Relaxed crystal structures

Ag2Nb3TeS6 (Amm2), relaxed in r2SCAN:
{"group": "Amm2", "cell": {"a": 8.237, "b": 9.973, "c": 5.774}, "sites": [["Ag", "4d", 0, 0.1743, 0], ["Nb", "2b", 0.5, 0, 0.0977], ["Nb", "4e", 0.5, 0.1693, 0.6063], ["Te", "2a", 0, 0, 0.4302], ["S", "4c", 0.3176, 0, 0.4349], ["S", "8f", 0.3079, 0.1669, 0.9376]]}

NbTeSe (P3m1), relaxed in r2SCAN:
{"group": "P3m1", "cell": {"a": 3.618, "c": 6.825}, "sites": [["Nb", "1a", 0, 0, 0], ["Se", "1b", "1/3", "2/3", 0.2292], ["Te", "1c", "2/3", "1/3", 0.7244]]}

LiNbTe2 (P21/m), relaxed in r2SCAN:
{"group": "P2_1/m", "cell": {"a": 6.716, "b": 3.804, "c": 7.211, "beta": 88.79}, "sites": [["Nb", "2e", 0.1825, 0.25, 0.0063], ["Li", "2e", 0.2939, 0.25, 0.5282], ["Te", "2e", 0.5718, 0.25, 0.2022], ["Te", "2e", 0.9101, 0.25, 0.722]]}

NbNiTe2 (Pmna), relaxed in r2SCAN:
{"group": "Pmna", "cell": {"a": 7.959, "b": 7.573, "c": 6.323}, "sites": [["Nb", "4e", 0.2946, 0, 0], ["Ni", "4h", 0, 0.1143, 0.1423], ["Te", "4g", 0.25, 0.3061, 0.25], ["Te", "4h", 0, 0.2134, 0.7499]]}

Y4NbTe5 (I4/m), relaxed in r2SCAN:
{"group": "I4/m", "cell": {"a": 9.654, "c": 6.128}, "sites": [["Nb", "2a", 0, 0, 0], ["Y", "8h", 0.1969, 0.4024, 0], ["Te", "2b", 0, 0, 0.5], ["Te", "8h", 0.2886, 0.0981, 0]]}

Li7NbTe2 (P4/nmm), relaxed in r2SCAN:
{"group": "P4/nmm", "origin": 1, "cell": {"a": 4.649, "c": 60.643}, "sites": [["Li", "2a", 0, 0, 0], ["Te", "2c", 0, 0.5, 0.0267], ["Li", "4f", 0, 0, 0.0534], ["Te", "2c", 0.5, 0, 0.0801], ["Li", "4f", 0, 0, 0.1068], ["Te", "2c", 0, 0.5, 0.1335], ["Li", "4f", 0, 0, 0.1602], ["Te", "2c", 0.5, 0, 0.1869], ["Li", "4f", 0, 0, 0.2136], ["Te", "2c", 0, 0.5, 0.2403], ["Li", "4f", 0, 0, 0.2669], ["Te", "2c", 0.5, 0, 0.2938], ["Li", "4f", 0, 0, 0.3201], ["Li", "2c", 0, 0.5, 0.3554], ["Li", "2c", 0.5, 0, 0.3523], ["Li", "4f", 0, 0, 0.384], ["Li", "2c", 0, 0.5, 0.4169], ["Li", "2c", 0.5, 0, 0.4161], ["Li", "4f", 0, 0, 0.445], ["Nb", "2c", 0, 0.5, 0.4757], ["Nb", "2c", 0.5, 0, 0.4757], ["Nb", "2b", 0, 0, 0.5]]}

Li21Nb3Rh2Te4 (P4/nmm), relaxed in r2SCAN:
{"group": "P4/nmm", "origin": 1, "cell": {"a": 4.531, "c": 60.259}, "sites": [["Li", "2a", 0, 0, 0], ["Te", "2c", 0, 0.5, 0.0273], ["Li", "4f", 0, 0, 0.0546], ["Te", "2c", 0.5, 0, 0.082], ["Li", "4f", 0, 0, 0.1093], ["Te", "2c", 0, 0.5, 0.1366], ["Li", "4f", 0, 0, 0.1639], ["Te", "2c", 0.5, 0, 0.1914], ["Li", "4f", 0, 0, 0.2186], ["Li", "2c", 0, 0.5, 0.2572], ["Li", "2c", 0.5, 0, 0.255], ["Li", "4f", 0, 0, 0.2902], ["Li", "2c", 0, 0.5, 0.3247], ["Li", "2c", 0.5, 0, 0.324], ["Li", "4f", 0, 0, 0.3596], ["Li", "2c", 0, 0.5, 0.3952], ["Li", "2c", 0.5, 0, 0.3949], ["Li", "4f", 0, 0, 0.4229], ["Rh", "2c", 0, 0.5, 0.4476], ["Rh", "2c", 0.5, 0, 0.4476], ["Nb", "4f", 0, 0, 0.4711], ["Nb", "2c", 0, 0.5, 0.5]]}

Li17Nb3Rh2Te8 (P4/nmm), relaxed in PBEsol:
{"group": "P4/nmm", "origin": 1, "cell": {"a": 4.535, "c": 60.678}, "sites": [["Li", "2a", 0, 0, 0], ["Te", "2c", 0, 0.5, 0.0266], ["Li", "4f", 0, 0, 0.0533], ["Te", "2c", 0.5, 0, 0.0799], ["Li", "4f", 0, 0, 0.1065], ["Te", "2c", 0, 0.5, 0.1331], ["Li", "4f", 0, 0, 0.1598], ["Te", "2c", 0.5, 0, 0.1864], ["Li", "4f", 0, 0, 0.213], ["Te", "2c", 0, 0.5, 0.2397], ["Li", "4f", 0, 0, 0.2663], ["Te", "2c", 0.5, 0, 0.293], ["Li", "4f", 0, 0, 0.3196], ["Te", "2c", 0, 0.5, 0.3463], ["Li", "4f", 0, 0, 0.3729], ["Te", "2c", 0.5, 0, 0.3995], ["Li", "4f", 0, 0, 0.4238], ["Rh", "2c", 0, 0.5, 0.4511], ["Rh", "2c", 0.5, 0, 0.4474], ["Nb", "4f", 0, 0, 0.4723], ["Nb", "2c", 0, 0.5, 0.5008]]}

Li19Nb3Ru2Te6 (P4mm), relaxed in PBEsol:
{"group": "P4mm", "cell": {"a": 4.516, "c": 59.483}, "sites": [["Li", "2c", 0.5, 0, 0], ["Te", "1a", 0, 0, 0.0247], ["Li", "2c", 0.5, 0, 0.0518], ["Te", "1b", 0.5, 0.5, 0.079], ["Li", "2c", 0.5, 0, 0.1063], ["Te", "1a", 0, 0, 0.1336], ["Li", "2c", 0.5, 0, 0.1608], ["Te", "1b", 0.5, 0.5, 0.1881], ["Li", "2c", 0.5, 0, 0.2153], ["Te", "1a", 0, 0, 0.2425], ["Li", "2c", 0.5, 0, 0.2698], ["Te", "1b", 0.5, 0.5, 0.2971], ["Li", "2c", 0.5, 0, 0.3243], ["Te", "1a", 0, 0, 0.3516], ["Li", "2c", 0.5, 0, 0.3788], ["Te", "1b", 0.5, 0.5, 0.4061], ["Li", "2c", 0.5, 0, 0.4333], ["Te", "1a", 0, 0, 0.4606], ["Li", "2c", 0.5, 0, 0.4878], ["Te", "1b", 0.5, 0.5, 0.5151], ["Li", "2c", 0.5, 0, 0.5424], ["Te", "1a", 0, 0, 0.5697], ["Li", "2c", 0.5, 0, 0.5969], ["Te", "1b", 0.5, 0.5, 0.6245], ["Li", "2c", 0.5, 0, 0.6511], ["Li", "1a", 0, 0, 0.6874], ["Li", "1b", 0.5, 0.5, 0.6846], ["Li", "2c", 0.5, 0, 0.7178], ["Li", "1a", 0, 0, 0.7511], ["Li", "1b", 0.5, 0.5, 0.7503], ["Li", "2c", 0.5, 0, 0.7838], ["Li", "1a", 0, 0, 0.8175], ["Li", "1b", 0.5, 0.5, 0.8175], ["Li", "2c", 0.5, 0, 0.8449], ["Ru", "1a", 0, 0, 0.87], ["Ru", "1b", 0.5, 0.5, 0.8701], ["Nb", "2c", 0.5, 0, 0.8928], ["Nb", "1a", 0, 0, 0.9219], ["Nb", "1b", 0.5, 0.5, 0.922], ["Nb", "2c", 0.5, 0, 0.951], ["Ru", "1a", 0, 0, 0.9747], ["Ru", "1b", 0.5, 0.5, 0.9722]]}

Li21Nb3Ga2Te4 (P4/nmm), no spin, relaxed in r2SCAN:
{"group": "P4/nmm", "origin": 1, "cell": {"a": 4.654, "c": 58.57}, "sites": [["Li", "2a", 0, 0, 0], ["Te", "2c", 0, 0.5, 0.0276], ["Li", "4f", 0, 0, 0.0553], ["Te", "2c", 0.5, 0, 0.0829], ["Li", "4f", 0, 0, 0.1105], ["Te", "2c", 0, 0.5, 0.1381], ["Li", "4f", 0, 0, 0.1657], ["Te", "2c", 0.5, 0, 0.1935], ["Li", "4f", 0, 0, 0.2209], ["Li", "2c", 0, 0.5, 0.2583], ["Li", "2c", 0.5, 0, 0.2551], ["Li", "4f", 0, 0, 0.2888], ["Li", "2c", 0, 0.5, 0.323], ["Li", "2c", 0.5, 0, 0.3221], ["Li", "4f", 0, 0, 0.3566], ["Li", "2c", 0, 0.5, 0.39], ["Li", "2c", 0.5, 0, 0.3895], ["Li", "4f", 0, 0, 0.4216], ["Ga", "2c", 0, 0.5, 0.4469], ["Ga", "2c", 0.5, 0, 0.4473], ["Nb", "4f", 0, 0, 0.4739], ["Nb", "2c", 0, 0.5, 0.5]]}

Li19Nb3Rh2Te5 (P4mm), relaxed in r2SCAN:
{"group": "P4mm", "cell": {"a": 4.557, "c": 58.019}, "sites": [["Li", "2c", 0.5, 0, 0], ["Te", "1a", 0, 0, 0.0262], ["Li", "2c", 0.5, 0, 0.0543], ["Te", "1b", 0.5, 0.5, 0.0825], ["Li", "2c", 0.5, 0, 0.1108], ["Te", "1a", 0, 0, 0.139], ["Li", "2c", 0.5, 0, 0.1673], ["Te", "1b", 0.5, 0.5, 0.1955], ["Li", "2c", 0.5, 0, 0.2237], ["Te", "1a", 0, 0, 0.252], ["Li", "2c", 0.5, 0, 0.2802], ["Te", "1b", 0.5, 0.5, 0.3085], ["Li", "2c", 0.5, 0, 0.3367], ["Te", "1a", 0, 0, 0.365], ["Li", "2c", 0.5, 0, 0.3932], ["Te", "1b", 0.5, 0.5, 0.4215], ["Li", "2c", 0.5, 0, 0.4497], ["Te", "1a", 0, 0, 0.478], ["Li", "2c", 0.5, 0, 0.5062], ["Te", "1b", 0.5, 0.5, 0.5346], ["Li", "2c", 0.5, 0, 0.5627], ["Li", "1a", 0, 0, 0.6016], ["Li", "1b", 0.5, 0.5, 0.5992], ["Li", "2c", 0.5, 0, 0.6344], ["Li", "1a", 0, 0, 0.6696], ["Li", "1b", 0.5, 0.5, 0.6691], ["Li", "2c", 0.5, 0, 0.7047], ["Li", "1a", 0, 0, 0.7394], ["Li", "1b", 0.5, 0.5, 0.7394], ["Li", "2c", 0.5, 0, 0.7745], ["Li", "1a", 0, 0, 0.8108], ["Li", "1b", 0.5, 0.5, 0.8108], ["Li", "2c", 0.5, 0, 0.8395], ["Rh", "1a", 0, 0, 0.865], ["Rh", "1b", 0.5, 0.5, 0.865], ["Nb", "2c", 0.5, 0, 0.8893], ["Nb", "1a", 0, 0, 0.9194], ["Nb", "1b", 0.5, 0.5, 0.9189], ["Nb", "2c", 0.5, 0, 0.9486], ["Rh", "1a", 0, 0, 0.9744], ["Rh", "1b", 0.5, 0.5, 0.9707]]}

Li21Nb3Ir2Te4 (P4/nmm), no spin, relaxed in r2SCAN:
{"group": "P4/nmm", "origin": 1, "cell": {"a": 4.538, "c": 59.967}, "sites": [["Li", "2a", 0, 0, 0], ["Te", "2c", 0, 0.5, 0.0274], ["Li", "4f", 0, 0, 0.0548], ["Te", "2c", 0.5, 0, 0.0822], ["Li", "4f", 0, 0, 0.1096], ["Te", "2c", 0, 0.5, 0.1371], ["Li", "4f", 0, 0, 0.1644], ["Te", "2c", 0.5, 0, 0.192], ["Li", "4f", 0, 0, 0.2193], ["Li", "2c", 0, 0.5, 0.258], ["Li", "2c", 0.5, 0, 0.2558], ["Li", "4f", 0, 0, 0.291], ["Li", "2c", 0, 0.5, 0.3256], ["Li", "2c", 0.5, 0, 0.3249], ["Li", "4f", 0, 0, 0.3607], ["Li", "2c", 0, 0.5, 0.3971], ["Li", "2c", 0.5, 0, 0.3967], ["Li", "4f", 0, 0, 0.4232], ["Ir", "2c", 0, 0.5, 0.4472], ["Ir", "2c", 0.5, 0, 0.4471], ["Nb", "4f", 0, 0, 0.471], ["Nb", "2c", 0, 0.5, 0.5]]}

Li21Nb3Cu2Te4 (P4/nmm), no spin, relaxed in r2SCAN:
{"group": "P4/nmm", "origin": 1, "cell": {"a": 4.609, "c": 58.584}, "sites": [["Li", "2a", 0, 0, 0], ["Te", "2c", 0, 0.5, 0.0278], ["Li", "4f", 0, 0, 0.0555], ["Te", "2c", 0.5, 0, 0.0833], ["Li", "4f", 0, 0, 0.111], ["Te", "2c", 0, 0.5, 0.1388], ["Li", "4f", 0, 0, 0.1665], ["Te", "2c", 0.5, 0, 0.1945], ["Li", "4f", 0, 0, 0.2221], ["Li", "2c", 0, 0.5, 0.2609], ["Li", "2c", 0.5, 0, 0.2583], ["Li", "4f", 0, 0, 0.2932], ["Li", "2c", 0, 0.5, 0.3276], ["Li", "2c", 0.5, 0, 0.3268], ["Li", "4f", 0, 0, 0.3623], ["Li", "2c", 0, 0.5, 0.3969], ["Li", "2c", 0.5, 0, 0.3967], ["Li", "4f", 0, 0, 0.4253], ["Cu", "2c", 0, 0.5, 0.4486], ["Cu", "2c", 0.5, 0, 0.4485], ["Nb", "4f", 0, 0, 0.4735], ["Nb", "2c", 0, 0.5, 0.5]]}
